Relaxed structures from a DFT study of an adlayer of atomic H on Si-terminated ZrSi2(021) (axes c < a < b)

They can include metastable forms and reference structures, such as a clean host or a free molecule. Learned potentials proposed many of the starting structures, and made any amorphous part.

A slab (HSi36Zr18), relaxed in rev-vdW-DF2 with the first 30 atoms held:
55
Lattice="9.9472 0 0 -3.7619 9.2084 0 0 0 25" pbc="T T F"
Si 2.498 0.55 6
Si 4.559 3.619 6
Si 6.621 6.689 6
Si 7.399 1.712 6.352
Si -0.487 4.781 6.352
Si 1.575 7.851 6.352
Zr 9.669 0.187 7.045
Zr 1.783 3.256 7.045
Zr 3.845 6.326 7.045
Zr 4.782 1.242 7.301
Zr 6.844 4.311 7.301
Zr -1.041 7.381 7.301
Si -0.833 2.787 7.994
Si 1.229 5.856 7.994
Si 3.291 8.926 7.994
Si 2.007 0.879 8.345
Si 4.068 3.949 8.345
Si 6.13 7.018 8.345
Si 5.917 2.707 9.291
Si -1.969 5.777 9.291
Si 0.093 8.846 9.291
Si 8.756 0.8 9.642
Si 0.871 3.869 9.642
Si 2.932 6.939 9.642
Zr 3.141 2.345 10.335
Zr 5.202 5.414 10.335
Zr -2.683 8.484 10.335
Zr 6.14 0.33 10.591
Zr 8.202 3.4 10.591
Zr 0.316 6.469 10.591
Si 0.505 1.888 11.255
Si 2.579 4.963 11.271
Si 4.628 8.014 11.271
Si 5.407 3.056 11.665
Si -2.484 6.116 11.665
Si -0.4 9.178 11.655
Si 7.239 1.822 12.586
Si -0.649 4.887 12.586
Si 1.417 7.957 12.596
Si 2.281 2.961 12.984
Si 4.338 5.994 13.009
Si -3.58 9.046 12.985
Zr 4.59 1.39 13.648
Zr 6.635 4.452 13.644
Zr -1.251 7.502 13.648
Zr -0.381 2.483 13.828
Zr 1.682 5.55 13.862
Zr 3.746 8.621 13.862
Si 1.897 0.952 14.361
Si 3.897 4.068 14.544
Si 5.954 7.131 14.545
Si 7.05 1.952 14.927
Si -0.841 5.013 14.927
Si 1.222 8.088 14.938
H 0.973 1.573 15.459

A slab (HSi36Zr18), relaxed in rev-vdW-DF2 with the first 30 atoms held:
55
Lattice="9.9472 0 0 -3.7619 9.2084 0 0 0 25" pbc="T T F"
Si 2.498 0.55 6
Si 4.559 3.619 6
Si 6.621 6.689 6
Si 7.399 1.712 6.352
Si -0.487 4.781 6.352
Si 1.575 7.851 6.352
Zr 9.669 0.187 7.045
Zr 1.783 3.256 7.045
Zr 3.845 6.326 7.045
Zr 4.782 1.242 7.301
Zr 6.844 4.311 7.301
Zr -1.041 7.381 7.301
Si -0.833 2.787 7.994
Si 1.229 5.856 7.994
Si 3.291 8.926 7.994
Si 2.007 0.879 8.345
Si 4.068 3.949 8.345
Si 6.13 7.018 8.345
Si 5.917 2.707 9.291
Si -1.969 5.777 9.291
Si 0.093 8.846 9.291
Si 8.756 0.8 9.642
Si 0.871 3.869 9.642
Si 2.932 6.939 9.642
Zr 3.141 2.345 10.335
Zr 5.202 5.414 10.335
Zr -2.683 8.484 10.335
Zr 6.14 0.33 10.591
Zr 8.202 3.4 10.591
Zr 0.316 6.469 10.591
Si 0.518 1.879 11.277
Si 2.576 4.95 11.276
Si 4.639 8.021 11.276
Si 5.4 3.062 11.662
Si -2.492 6.122 11.662
Si -0.432 9.198 11.684
Si 7.229 1.832 12.595
Si -0.663 4.893 12.595
Si 1.404 7.965 12.597
Si 2.265 2.937 13.011
Si 4.322 6.006 12.984
Si -3.562 9.07 13.011
Zr 6.618 4.464 13.648
Zr 4.576 1.422 13.655
Zr -1.286 7.503 13.658
Zr 1.67 5.56 13.838
Zr 3.731 8.629 13.838
Zr -0.381 2.483 13.86
Si 1.821 1.004 14.538
Si 3.877 4.087 14.525
Si 5.928 7.144 14.527
Si 7.048 1.969 14.937
Si -0.855 5.007 14.938
Si 1.04 8.21 14.966
H 2.388 7.3 15.169

A slab (H4Si36Zr18), relaxed in rev-vdW-DF2 with the first 30 atoms held:
58
Lattice="9.9472 0 0 -3.7619 9.2084 0 0 0 25" pbc="T T F"
Si 2.498 0.55 6
Si 4.559 3.619 6
Si 6.621 6.689 6
Si 7.399 1.712 6.352
Si -0.487 4.781 6.352
Si 1.575 7.851 6.352
Zr 9.669 0.187 7.045
Zr 1.783 3.256 7.045
Zr 3.845 6.326 7.045
Zr 4.782 1.242 7.301
Zr 6.844 4.311 7.301
Zr -1.041 7.381 7.301
Si -0.833 2.787 7.994
Si 1.229 5.856 7.994
Si 3.291 8.926 7.994
Si 2.007 0.879 8.345
Si 4.068 3.949 8.345
Si 6.13 7.018 8.345
Si 5.917 2.707 9.291
Si -1.969 5.777 9.291
Si 0.093 8.846 9.291
Si 8.756 0.8 9.642
Si 0.871 3.869 9.642
Si 2.932 6.939 9.642
Zr 3.141 2.345 10.335
Zr 5.202 5.414 10.335
Zr -2.683 8.484 10.335
Zr 6.14 0.33 10.591
Zr 8.202 3.4 10.591
Zr 0.316 6.469 10.591
Si 0.504 1.894 11.242
Si 4.616 8.02 11.245
Si 2.56 4.944 11.254
Si -2.434 6.093 11.642
Si 5.434 3.023 11.658
Si -0.382 9.171 11.656
Si 7.254 1.811 12.593
Si -0.605 4.87 12.579
Si 1.434 7.952 12.595
Si 2.261 2.958 12.945
Si 4.317 6.06 12.92
Si -3.58 9.074 12.949
Zr 6.655 4.456 13.631
Zr 4.58 1.386 13.705
Zr -1.221 7.499 13.653
Zr -0.372 2.481 13.813
Zr 1.701 5.547 13.839
Zr 3.739 8.636 13.831
Si 1.882 0.916 14.339
Si 4.024 3.986 14.448
Si 6.032 7.083 14.374
Si 7.066 1.971 14.945
Si -0.824 5.004 14.924
Si 1.24 8.074 14.948
H 3.904 2.547 15.286
H 0.989 1.54 15.46
H 3.07 4.705 15.465
H 5.087 7.703 15.457

A slab (H4Si36Zr18), relaxed in rev-vdW-DF2 with the first 30 atoms held:
58
Lattice="9.9472 0 0 -3.7619 9.2084 0 0 0 25" pbc="T T F"
Si 2.498 0.55 6
Si 4.559 3.619 6
Si 6.621 6.689 6
Si 7.399 1.712 6.352
Si -0.487 4.781 6.352
Si 1.575 7.851 6.352
Zr 9.669 0.187 7.045
Zr 1.783 3.256 7.045
Zr 3.845 6.326 7.045
Zr 4.782 1.242 7.301
Zr 6.844 4.311 7.301
Zr -1.041 7.381 7.301
Si -0.833 2.787 7.994
Si 1.229 5.856 7.994
Si 3.291 8.926 7.994
Si 2.007 0.879 8.345
Si 4.068 3.949 8.345
Si 6.13 7.018 8.345
Si 5.917 2.707 9.291
Si -1.969 5.777 9.291
Si 0.093 8.846 9.291
Si 8.756 0.8 9.642
Si 0.871 3.869 9.642
Si 2.932 6.939 9.642
Zr 3.141 2.345 10.335
Zr 5.202 5.414 10.335
Zr -2.683 8.484 10.335
Zr 6.14 0.33 10.591
Zr 8.202 3.4 10.591
Zr 0.316 6.469 10.591
Si 0.503 1.89 11.236
Si 2.564 4.961 11.242
Si 4.624 8.029 11.243
Si 5.449 3.028 11.652
Si -2.443 6.088 11.652
Si -0.384 9.166 11.661
Si 7.275 1.797 12.586
Si -0.613 4.863 12.586
Si 1.441 7.941 12.602
Si 2.271 2.936 12.965
Si 4.335 5.997 12.961
Si -3.559 9.064 12.965
Zr 4.617 1.387 13.647
Zr -1.238 7.478 13.647
Zr 6.672 4.427 13.663
Zr -0.356 2.465 13.802
Zr 1.702 5.544 13.802
Zr 3.758 8.605 13.803
Si 1.923 0.935 14.369
Si 3.986 4.007 14.379
Si 6.045 7.072 14.38
Si 7.09 1.936 14.937
Si -0.811 4.981 14.937
Si 1.067 8.192 15.004
H 2.435 7.273 15.099
H 1.005 1.551 15.472
H 3.031 4.634 15.451
H 5.104 7.716 15.453

A slab (H4Si36Zr18), relaxed in rev-vdW-DF2 with the first 30 atoms held:
58
Lattice="9.9472 0 0 -3.7619 9.2084 0 0 0 25" pbc="T T F"
Si 2.498 0.55 6
Si 4.559 3.619 6
Si 6.621 6.689 6
Si 7.399 1.712 6.352
Si -0.487 4.781 6.352
Si 1.575 7.851 6.352
Zr 9.669 0.187 7.045
Zr 1.783 3.256 7.045
Zr 3.845 6.326 7.045
Zr 4.782 1.242 7.301
Zr 6.844 4.311 7.301
Zr -1.041 7.381 7.301
Si -0.833 2.787 7.994
Si 1.229 5.856 7.994
Si 3.291 8.926 7.994
Si 2.007 0.879 8.345
Si 4.068 3.949 8.345
Si 6.13 7.018 8.345
Si 5.917 2.707 9.291
Si -1.969 5.777 9.291
Si 0.093 8.846 9.291
Si 8.756 0.8 9.642
Si 0.871 3.869 9.642
Si 2.932 6.939 9.642
Zr 3.141 2.345 10.335
Zr 5.202 5.414 10.335
Zr -2.683 8.484 10.335
Zr 6.14 0.33 10.591
Zr 8.202 3.4 10.591
Zr 0.316 6.469 10.591
Si 0.504 1.891 11.238
Si 2.567 4.957 11.229
Si 4.622 8.032 11.248
Si 5.449 3.027 11.654
Si -2.445 6.096 11.652
Si -0.387 9.164 11.658
Si 7.283 1.796 12.58
Si -0.622 4.865 12.574
Si 1.423 7.93 12.619
Si 2.274 2.92 12.952
Si 4.34 6.007 12.967
Si -3.551 9.071 12.976
Zr 4.619 1.389 13.615
Zr 6.677 4.432 13.658
Zr -1.22 7.498 13.666
Zr -0.356 2.473 13.805
Zr 1.712 5.512 13.774
Zr 3.753 8.62 13.854
Si 1.94 0.948 14.386
Si 3.991 4.004 14.363
Si 6.051 7.083 14.386
Si 7.077 1.952 14.925
Si -0.778 4.996 14.923
Si 1.299 7.968 14.994
H 3.052 4.623 15.449
H 0.993 1.58 15.459
H 5.106 7.708 15.47
H -0.138 8.074 15.599

A slab (H4Si36Zr18), relaxed in rev-vdW-DF2 with the first 30 atoms held:
58
Lattice="9.9472 0 0 -3.7619 9.2084 0 0 0 25" pbc="T T F"
Si 2.498 0.55 6
Si 4.559 3.619 6
Si 6.621 6.689 6
Si 7.399 1.712 6.352
Si -0.487 4.781 6.352
Si 1.575 7.851 6.352
Zr 9.669 0.187 7.045
Zr 1.783 3.256 7.045
Zr 3.845 6.326 7.045
Zr 4.782 1.242 7.301
Zr 6.844 4.311 7.301
Zr -1.041 7.381 7.301
Si -0.833 2.787 7.994
Si 1.229 5.856 7.994
Si 3.291 8.926 7.994
Si 2.007 0.879 8.345
Si 4.068 3.949 8.345
Si 6.13 7.018 8.345
Si 5.917 2.707 9.291
Si -1.969 5.777 9.291
Si 0.093 8.846 9.291
Si 8.756 0.8 9.642
Si 0.871 3.869 9.642
Si 2.932 6.939 9.642
Zr 3.141 2.345 10.335
Zr 5.202 5.414 10.335
Zr -2.683 8.484 10.335
Zr 6.14 0.33 10.591
Zr 8.202 3.4 10.591
Zr 0.316 6.469 10.591
Si 0.499 1.89 11.238
Si 2.566 4.958 11.244
Si 4.625 8.032 11.238
Si 5.441 3.027 11.659
Si -2.435 6.094 11.652
Si -0.377 9.158 11.652
Si 7.254 1.809 12.627
Si -0.601 4.864 12.582
Si 1.455 7.926 12.582
Si 2.28 2.929 12.972
Si 4.336 5.99 12.972
Si -3.549 9.065 12.96
Zr 4.587 1.337 13.614
Zr 6.683 4.456 13.614
Zr -1.201 7.488 13.658
Zr -0.36 2.458 13.818
Zr 1.711 5.532 13.827
Zr 3.773 8.611 13.818
Si 1.928 0.927 14.368
Si 4.019 3.982 14.391
Si 6.056 7.073 14.368
Si -0.81 4.984 14.929
Si 1.265 8.073 14.929
Si 7.198 1.846 15.051
H 0.995 1.546 15.461
H 3.059 4.627 15.453
H 5.13 7.702 15.461
H 6.439 2.357 16.254

A slab (H6Si36Zr18), relaxed in rev-vdW-DF2 with the first 30 atoms held:
60
Lattice="9.9472 0 0 -3.7619 9.2084 0 0 0 25" pbc="T T F"
Si 2.498 0.55 6
Si 4.559 3.619 6
Si 6.621 6.689 6
Si 7.399 1.712 6.352
Si -0.487 4.781 6.352
Si 1.575 7.851 6.352
Zr 9.669 0.187 7.045
Zr 1.783 3.256 7.045
Zr 3.845 6.326 7.045
Zr 4.782 1.242 7.301
Zr 6.844 4.311 7.301
Zr -1.041 7.381 7.301
Si -0.833 2.787 7.994
Si 1.229 5.856 7.994
Si 3.291 8.926 7.994
Si 2.007 0.879 8.345
Si 4.068 3.949 8.345
Si 6.13 7.018 8.345
Si 5.917 2.707 9.291
Si -1.969 5.777 9.291
Si 0.093 8.846 9.291
Si 8.756 0.8 9.642
Si 0.871 3.869 9.642
Si 2.932 6.939 9.642
Zr 3.141 2.345 10.335
Zr 5.202 5.414 10.335
Zr -2.683 8.484 10.335
Zr 6.14 0.33 10.591
Zr 8.202 3.4 10.591
Zr 0.316 6.469 10.591
Si 2.558 4.958 11.238
Si 0.506 1.88 11.267
Si 4.627 8.026 11.257
Si 5.44 3.032 11.653
Si -2.454 6.092 11.652
Si -0.385 9.17 11.656
Si 7.249 1.817 12.608
Si -0.638 4.889 12.601
Si 1.434 7.952 12.591
Si 2.221 2.973 12.907
Si 4.29 6.047 12.923
Si -3.613 9.131 12.886
Zr 4.555 1.395 13.684
Zr 6.63 4.466 13.714
Zr -1.286 7.551 13.659
Zr 1.668 5.565 13.808
Zr 3.729 8.634 13.847
Zr -0.386 2.5 13.867
Si 3.937 4.041 14.309
Si 6.013 7.032 14.407
Si 1.948 0.925 14.492
Si 1.195 8.09 14.941
Si 7.039 1.952 14.968
Si -0.839 5.053 14.956
H 3.239 1.493 15.321
H 5.937 5.617 15.294
H -1.878 8.701 15.299
H 0.897 1.618 15.441
H 5.107 7.778 15.449
H 3.053 4.623 15.456

A slab (H6Si36Zr18), relaxed in rev-vdW-DF2 with the first 30 atoms held:
60
Lattice="9.9472 0 0 -3.7619 9.2084 0 0 0 25" pbc="T T F"
Si 2.498 0.55 6
Si 4.559 3.619 6
Si 6.621 6.689 6
Si 7.399 1.712 6.352
Si -0.487 4.781 6.352
Si 1.575 7.851 6.352
Zr 9.669 0.187 7.045
Zr 1.783 3.256 7.045
Zr 3.845 6.326 7.045
Zr 4.782 1.242 7.301
Zr 6.844 4.311 7.301
Zr -1.041 7.381 7.301
Si -0.833 2.787 7.994
Si 1.229 5.856 7.994
Si 3.291 8.926 7.994
Si 2.007 0.879 8.345
Si 4.068 3.949 8.345
Si 6.13 7.018 8.345
Si 5.917 2.707 9.291
Si -1.969 5.777 9.291
Si 0.093 8.846 9.291
Si 8.756 0.8 9.642
Si 0.871 3.869 9.642
Si 2.932 6.939 9.642
Zr 3.141 2.345 10.335
Zr 5.202 5.414 10.335
Zr -2.683 8.484 10.335
Zr 6.14 0.33 10.591
Zr 8.202 3.4 10.591
Zr 0.316 6.469 10.591
Si 2.558 4.96 11.24
Si 4.627 8.034 11.233
Si 0.515 1.881 11.265
Si 5.437 3.023 11.647
Si -2.454 6.103 11.657
Si -0.382 9.171 11.661
Si 7.26 1.799 12.596
Si -0.637 4.886 12.619
Si 1.431 7.95 12.594
Si 2.25 2.975 12.909
Si 4.293 6.021 12.932
Si -3.604 9.074 12.915
Zr 6.634 4.416 13.649
Zr 4.566 1.395 13.693
Zr -1.253 7.552 13.68
Zr -0.363 2.473 13.844
Zr 1.675 5.557 13.808
Zr 3.74 8.616 13.799
Si 5.993 7.052 14.349
Si 3.985 4.066 14.355
Si 1.956 0.918 14.476
Si 7.056 1.927 14.952
Si -1.022 5.128 15.025
Si 1.23 8.099 14.951
H 0.348 4.207 15.109
H 3.24 1.504 15.312
H -1.849 8.712 15.306
H 0.895 1.609 15.422
H 3.039 4.675 15.445
H 5.11 7.685 15.468

A slab (H6Si36Zr18), relaxed in rev-vdW-DF2 with the first 30 atoms held:
60
Lattice="9.9472 0 0 -3.7619 9.2084 0 0 0 25" pbc="T T F"
Si 2.498 0.55 6
Si 4.559 3.619 6
Si 6.621 6.689 6
Si 7.399 1.712 6.352
Si -0.487 4.781 6.352
Si 1.575 7.851 6.352
Zr 9.669 0.187 7.045
Zr 1.783 3.256 7.045
Zr 3.845 6.326 7.045
Zr 4.782 1.242 7.301
Zr 6.844 4.311 7.301
Zr -1.041 7.381 7.301
Si -0.833 2.787 7.994
Si 1.229 5.856 7.994
Si 3.291 8.926 7.994
Si 2.007 0.879 8.345
Si 4.068 3.949 8.345
Si 6.13 7.018 8.345
Si 5.917 2.707 9.291
Si -1.969 5.777 9.291
Si 0.093 8.846 9.291
Si 8.756 0.8 9.642
Si 0.871 3.869 9.642
Si 2.932 6.939 9.642
Zr 3.141 2.345 10.335
Zr 5.202 5.414 10.335
Zr -2.683 8.484 10.335
Zr 6.14 0.33 10.591
Zr 8.202 3.4 10.591
Zr 0.316 6.469 10.591
Si 0.497 1.875 11.254
Si 2.558 4.945 11.254
Si 4.62 8.014 11.254
Si 5.438 3.027 11.65
Si -2.447 6.097 11.65
Si -0.385 9.166 11.65
Si 7.255 1.825 12.604
Si -0.63 4.895 12.604
Si 1.431 7.964 12.604
Si 2.224 3.012 12.902
Si 4.286 6.081 12.902
Si -3.6 9.151 12.902
Zr 4.548 1.415 13.684
Zr 6.61 4.485 13.684
Zr -1.275 7.554 13.684
Zr -0.394 2.512 13.85
Zr 1.667 5.582 13.85
Zr 3.729 8.651 13.85
Si 1.886 0.905 14.396
Si 3.947 3.975 14.396
Si 6.009 7.044 14.396
Si 7.03 1.977 14.957
Si -0.855 5.046 14.957
Si 1.206 8.116 14.957
H 3.848 2.539 15.267
H 5.91 5.609 15.267
H -1.976 8.678 15.267
H 0.97 1.63 15.446
H 3.032 4.699 15.446
H 5.094 7.769 15.446

A slab (H6Si36Zr18), relaxed in rev-vdW-DF2 with the first 30 atoms held:
60
Lattice="9.9472 0 0 -3.7619 9.2084 0 0 0 25" pbc="T T F"
Si 2.498 0.55 6
Si 4.559 3.619 6
Si 6.621 6.689 6
Si 7.399 1.712 6.352
Si -0.487 4.781 6.352
Si 1.575 7.851 6.352
Zr 9.669 0.187 7.045
Zr 1.783 3.256 7.045
Zr 3.845 6.326 7.045
Zr 4.782 1.242 7.301
Zr 6.844 4.311 7.301
Zr -1.041 7.381 7.301
Si -0.833 2.787 7.994
Si 1.229 5.856 7.994
Si 3.291 8.926 7.994
Si 2.007 0.879 8.345
Si 4.068 3.949 8.345
Si 6.13 7.018 8.345
Si 5.917 2.707 9.291
Si -1.969 5.777 9.291
Si 0.093 8.846 9.291
Si 8.756 0.8 9.642
Si 0.871 3.869 9.642
Si 2.932 6.939 9.642
Zr 3.141 2.345 10.335
Zr 5.202 5.414 10.335
Zr -2.683 8.484 10.335
Zr 6.14 0.33 10.591
Zr 8.202 3.4 10.591
Zr 0.316 6.469 10.591
Si 0.496 1.879 11.238
Si 2.569 4.951 11.26
Si 4.62 8.018 11.251
Si -2.447 6.086 11.646
Si 5.441 3.028 11.656
Si -0.383 9.175 11.656
Si 7.255 1.819 12.603
Si -0.618 4.873 12.596
Si 1.437 7.969 12.626
Si 2.236 2.957 12.934
Si 4.318 6.082 12.901
Si -3.589 9.124 12.911
Zr -1.256 7.504 13.626
Zr 4.585 1.422 13.707
Zr 6.621 4.481 13.684
Zr -0.384 2.489 13.806
Zr 1.69 5.564 13.84
Zr 3.751 8.629 13.834
Si 1.872 0.918 14.342
Si 3.963 3.974 14.387
Si 6.085 7.074 14.456
Si -0.841 5.017 14.946
Si 7.07 1.97 14.963
Si 1.035 8.202 15.038
H 2.428 7.303 15.108
H 3.895 2.567 15.284
H 5.891 5.6 15.255
H 3.025 4.695 15.427
H 0.974 1.528 15.464
H 5.106 7.789 15.454

A slab (H8Si36Zr18), relaxed in rev-vdW-DF2 with the first 30 atoms held:
62
Lattice="9.9472 0 0 -3.7619 9.2084 0 0 0 25" pbc="T T F"
Si 2.498 0.55 6
Si 4.559 3.619 6
Si 6.621 6.689 6
Si 7.399 1.712 6.352
Si -0.487 4.781 6.352
Si 1.575 7.851 6.352
Zr 9.669 0.187 7.045
Zr 1.783 3.256 7.045
Zr 3.845 6.326 7.045
Zr 4.782 1.242 7.301
Zr 6.844 4.311 7.301
Zr -1.041 7.381 7.301
Si -0.833 2.787 7.994
Si 1.229 5.856 7.994
Si 3.291 8.926 7.994
Si 2.007 0.879 8.345
Si 4.068 3.949 8.345
Si 6.13 7.018 8.345
Si 5.917 2.707 9.291
Si -1.969 5.777 9.291
Si 0.093 8.846 9.291
Si 8.756 0.8 9.642
Si 0.871 3.869 9.642
Si 2.932 6.939 9.642
Zr 3.141 2.345 10.335
Zr 5.202 5.414 10.335
Zr -2.683 8.484 10.335
Zr 6.14 0.33 10.591
Zr 8.202 3.4 10.591
Zr 0.316 6.469 10.591
Si 2.559 4.961 11.241
Si 4.628 8.024 11.248
Si 0.509 1.879 11.256
Si 5.439 3.031 11.649
Si -2.463 6.093 11.658
Si -0.386 9.176 11.66
Si 7.255 1.809 12.614
Si -0.645 4.896 12.625
Si 1.431 7.958 12.616
Si 2.236 2.979 12.894
Si 4.297 6.033 12.911
Si -3.61 9.121 12.88
Zr 4.567 1.419 13.689
Zr 6.609 4.439 13.712
Zr -1.286 7.558 13.66
Zr -0.369 2.487 13.833
Zr 1.679 5.561 13.798
Zr 3.749 8.615 13.815
Si 3.942 4.035 14.316
Si 6.024 7.037 14.399
Si 1.936 0.941 14.457
Si 7.06 1.937 14.98
Si -1.016 5.145 15.038
Si 1.04 8.221 15.027
H 0.356 4.221 15.101
H 2.414 7.296 15.091
H 3.225 1.515 15.3
H 5.923 5.606 15.277
H -1.889 8.718 15.276
H 0.877 1.62 15.416
H 3.021 4.647 15.43
H 5.119 7.79 15.439

A slab (H8Si36Zr18), relaxed in rev-vdW-DF2 with the first 30 atoms held:
62
Lattice="9.9472 0 0 -3.7619 9.2084 0 0 0 25" pbc="T T F"
Si 2.498 0.55 6
Si 4.559 3.619 6
Si 6.621 6.689 6
Si 7.399 1.712 6.352
Si -0.487 4.781 6.352
Si 1.575 7.851 6.352
Zr 9.669 0.187 7.045
Zr 1.783 3.256 7.045
Zr 3.845 6.326 7.045
Zr 4.782 1.242 7.301
Zr 6.844 4.311 7.301
Zr -1.041 7.381 7.301
Si -0.833 2.787 7.994
Si 1.229 5.856 7.994
Si 3.291 8.926 7.994
Si 2.007 0.879 8.345
Si 4.068 3.949 8.345
Si 6.13 7.018 8.345
Si 5.917 2.707 9.291
Si -1.969 5.777 9.291
Si 0.093 8.846 9.291
Si 8.756 0.8 9.642
Si 0.871 3.869 9.642
Si 2.932 6.939 9.642
Zr 3.141 2.345 10.335
Zr 5.202 5.414 10.335
Zr -2.683 8.484 10.335
Zr 6.14 0.33 10.591
Zr 8.202 3.4 10.591
Zr 0.316 6.469 10.591
Si 4.631 8.035 11.226
Si 0.507 1.889 11.264
Si 2.568 4.96 11.252
Si -0.378 9.164 11.646
Si 5.431 3.032 11.651
Si -2.454 6.108 11.662
Si 7.223 1.802 12.629
Si -0.641 4.886 12.624
Si 1.433 7.938 12.594
Si 2.197 2.956 12.884
Si 4.289 6.007 12.915
Si -3.605 9.088 12.901
Zr 4.532 1.398 13.7
Zr 6.617 4.46 13.67
Zr -1.246 7.57 13.679
Zr 1.678 5.556 13.83
Zr 3.744 8.6 13.768
Zr -0.376 2.488 13.86
Si 6.008 7.094 14.31
Si 4.008 4.046 14.389
Si 1.929 0.923 14.464
Si 7.104 1.867 15.005
Si -1.01 5.155 15.025
Si 1.243 8.114 14.953
H 0.347 4.216 15.126
H 3.22 1.538 15.287
H 5.332 4.596 15.276
H -1.87 8.708 15.303
H 0.879 1.612 15.428
H 3.005 4.651 15.44
H 5.625 1.979 15.529
H 5.127 7.681 15.454

A slab (H8Si36Zr18), relaxed in rev-vdW-DF2 with the first 30 atoms held:
62
Lattice="9.9472 0 0 -3.7619 9.2084 0 0 0 25" pbc="T T F"
Si 2.498 0.55 6
Si 4.559 3.619 6
Si 6.621 6.689 6
Si 7.399 1.712 6.352
Si -0.487 4.781 6.352
Si 1.575 7.851 6.352
Zr 9.669 0.187 7.045
Zr 1.783 3.256 7.045
Zr 3.845 6.326 7.045
Zr 4.782 1.242 7.301
Zr 6.844 4.311 7.301
Zr -1.041 7.381 7.301
Si -0.833 2.787 7.994
Si 1.229 5.856 7.994
Si 3.291 8.926 7.994
Si 2.007 0.879 8.345
Si 4.068 3.949 8.345
Si 6.13 7.018 8.345
Si 5.917 2.707 9.291
Si -1.969 5.777 9.291
Si 0.093 8.846 9.291
Si 8.756 0.8 9.642
Si 0.871 3.869 9.642
Si 2.932 6.939 9.642
Zr 3.141 2.345 10.335
Zr 5.202 5.414 10.335
Zr -2.683 8.484 10.335
Zr 6.14 0.33 10.591
Zr 8.202 3.4 10.591
Zr 0.316 6.469 10.591
Si 0.508 1.891 11.246
Si 2.557 4.959 11.237
Si 4.639 8.027 11.263
Si 5.437 3.028 11.652
Si -2.452 6.094 11.651
Si -0.389 9.179 11.661
Si 7.255 1.803 12.61
Si -0.639 4.882 12.621
Si 1.421 7.95 12.618
Si 2.222 2.951 12.918
Si 4.288 6.011 12.9
Si -3.615 9.093 12.889
Zr -1.293 7.54 13.634
Zr 4.578 1.4 13.709
Zr 6.604 4.447 13.659
Zr -0.374 2.478 13.823
Zr 1.679 5.546 13.802
Zr 3.748 8.61 13.854
Si 3.947 4.031 14.306
Si 1.946 0.972 14.392
Si 6.08 7.036 14.449
Si 7.066 1.959 14.975
Si -0.753 4.935 15.029
Si 1.017 8.176 15.022
H 2.399 7.274 15.112
H 3.244 1.585 15.274
H 6.055 5.616 15.296
H -2.562 7.636 15.267
H 3.05 4.629 15.442
H 5.051 7.751 15.418
H 0.931 1.528 15.45
H -1.457 5.541 16.224

A slab (H8Si36Zr18), relaxed in rev-vdW-DF2 with the first 30 atoms held:
62
Lattice="9.9472 0 0 -3.7619 9.2084 0 0 0 25" pbc="T T F"
Si 2.498 0.55 6
Si 4.559 3.619 6
Si 6.621 6.689 6
Si 7.399 1.712 6.352
Si -0.487 4.781 6.352
Si 1.575 7.851 6.352
Zr 9.669 0.187 7.045
Zr 1.783 3.256 7.045
Zr 3.845 6.326 7.045
Zr 4.782 1.242 7.301
Zr 6.844 4.311 7.301
Zr -1.041 7.381 7.301
Si -0.833 2.787 7.994
Si 1.229 5.856 7.994
Si 3.291 8.926 7.994
Si 2.007 0.879 8.345
Si 4.068 3.949 8.345
Si 6.13 7.018 8.345
Si 5.917 2.707 9.291
Si -1.969 5.777 9.291
Si 0.093 8.846 9.291
Si 8.756 0.8 9.642
Si 0.871 3.869 9.642
Si 2.932 6.939 9.642
Zr 3.141 2.345 10.335
Zr 5.202 5.414 10.335
Zr -2.683 8.484 10.335
Zr 6.14 0.33 10.591
Zr 8.202 3.4 10.591
Zr 0.316 6.469 10.591
Si 2.56 4.957 11.238
Si 4.633 8.026 11.24
Si 0.503 1.883 11.263
Si -0.375 9.172 11.648
Si 5.424 3.029 11.658
Si -2.458 6.102 11.66
Si 7.229 1.816 12.642
Si -0.635 4.894 12.616
Si 1.436 7.947 12.596
Si 2.239 2.972 12.907
Si 4.298 6.026 12.907
Si -3.601 9.129 12.881
Zr 4.554 1.387 13.725
Zr 6.617 4.479 13.666
Zr -1.264 7.579 13.661
Zr 1.674 5.564 13.8
Zr 3.752 8.592 13.796
Zr -0.367 2.507 13.867
Si 3.952 4.043 14.322
Si 6.028 7.044 14.384
Si 1.939 0.937 14.465
Si 7.156 1.823 15.023
Si -1.021 5.177 15.019
Si 1.232 8.099 14.956
H 0.353 4.252 15.117
H 3.233 1.517 15.311
H 5.955 5.607 15.259
H -1.887 8.71 15.283
H 0.889 1.622 15.432
H 3.042 4.681 15.428
H 5.11 7.757 15.437
H 5.724 2.075 15.581

A slab (H10Si36Zr18), relaxed in rev-vdW-DF2 with the first 30 atoms held:
64
Lattice="9.9472 0 0 -3.7619 9.2084 0 0 0 25" pbc="T T F"
Si 2.498 0.55 6
Si 4.559 3.619 6
Si 6.621 6.689 6
Si 7.399 1.712 6.352
Si -0.487 4.781 6.352
Si 1.575 7.851 6.352
Zr 9.669 0.187 7.045
Zr 1.783 3.256 7.045
Zr 3.845 6.326 7.045
Zr 4.782 1.242 7.301
Zr 6.844 4.311 7.301
Zr -1.041 7.381 7.301
Si -0.833 2.787 7.994
Si 1.229 5.856 7.994
Si 3.291 8.926 7.994
Si 2.007 0.879 8.345
Si 4.068 3.949 8.345
Si 6.13 7.018 8.345
Si 5.917 2.707 9.291
Si -1.969 5.777 9.291
Si 0.093 8.846 9.291
Si 8.756 0.8 9.642
Si 0.871 3.869 9.642
Si 2.932 6.939 9.642
Zr 3.141 2.345 10.335
Zr 5.202 5.414 10.335
Zr -2.683 8.484 10.335
Zr 6.14 0.33 10.591
Zr 8.202 3.4 10.591
Zr 0.316 6.469 10.591
Si 2.553 4.951 11.236
Si 4.63 8.024 11.242
Si 0.501 1.896 11.264
Si -0.365 9.18 11.634
Si 5.438 3.038 11.67
Si -2.446 6.092 11.653
Si 7.234 1.806 12.641
Si -0.646 4.895 12.617
Si 1.423 7.931 12.601
Si 2.247 2.972 12.92
Si 4.315 6.021 12.909
Si -3.613 9.147 12.877
Zr -1.293 7.607 13.631
Zr 4.55 1.384 13.731
Zr 6.676 4.53 13.727
Zr 1.666 5.554 13.813
Zr 3.73 8.586 13.799
Zr -0.368 2.501 13.863
Si 3.974 4.049 14.326
Si 6.014 7.074 14.395
Si 1.932 0.943 14.463
Si 7.156 1.826 15.022
Si 1.198 8.092 14.965
H 0.352 4.546 15.226
H 3.228 1.505 15.319
H 5.914 5.611 15.273
H -1.879 8.703 15.283
H 0.876 1.625 15.433
H 7.998 4.474 15.397
H 3.057 4.705 15.42
Si -0.868 5.641 15.431
H 5.107 7.779 15.459
H 5.716 2.017 15.584
H -0.774 5.723 16.934
